Computed properties of LiSeAsO (Cm)

This crystal was modelled from LiSeAsS (Cc; itself a constructed crystal) by replacing S by O.

Structure relaxed by r2SCAN in the program VASP. Also run on that structure: the hybrid HSE06 (VASP) and RPA@r2SCAN (VASP). Relaxed separately: PBEsol (VASP).

Computing times, on virtual CPUs of a shared AMD EPYC server
Method | k-points | One run
r2SCAN (VASP) | 7×7×5 | not given
PBEsol (VASP) | 7×7×5 | not given
MS2 (GPAW) | 7×7×5 | 5.6 min on 2 CPUs
HSE06 (VASP) | 4×4×3 | not given
HSE03 (VASP) | 4×4×3 | not given
RPA@r2SCAN (VASP) | n/a | not given
One run is the wall time to compute the 4-atom cell from scratch, at fixed geometry with those k-points, plus any analysis of its bands, orbitals and charges, which differs between methods. The RPA's time for a cell covers about twenty starts of its program, on the primitive cell and several k-meshes, which count as one run.

A machine-learned potential finds that this structure, once disturbed, distorts and gains at least 87 meV per atom. The RPA's numerical error is about 5 meV per atom in a crystal with a clear gap and 15 in one without, or at times three times that, so it doesn't resolve smaller differences.

Band gap (eV): r2SCAN gives 1.03, HSE06 gives 1.34, PBEsol gives 0.68
Formation energy (eV/atom): r2SCAN gives −1.046, PBEsol gives −0.976, RPA@r2SCAN gives −1.017
Volume per atom (Å³): r2SCAN gives 18.87, PBEsol gives 18.33
Harmonic-mean electron mass (m_e): r2SCAN gives 0.147, PBEsol gives 0.126
Harmonic-mean hole mass (m_e): PBEsol gives 0.19
Highest TO phonon at Γ (cm⁻¹): PBEsol gives 766

In r2SCAN the gap is indirect; the valence edge is mainly Se p, As p and As s.

At 0 K, PBEsol finds it unstable, with imaginary vibration at the zone centre (down to 177i cm⁻¹).

The crystal is monoclinic (Cm). Its primitive cell in POSCAR format:
LiSeAsO
1.0
0.1652 -2.7211 2.7679
0.1652 2.7211 2.7679
-5.0166 0 -0.1085
Li O As Se
1 1 1 1
Direct
0.646 0.146 0.0095
0.307 0.807 0.9253
0.2519 0.7519 0.5863
0.7989 0.2989 0.5103

Li has 1 O at 1.89 and 2 Se at 2.59 to 2.71 Å; As has 1 O at 1.70 and 3 Se at 2.51 to 2.76 Å.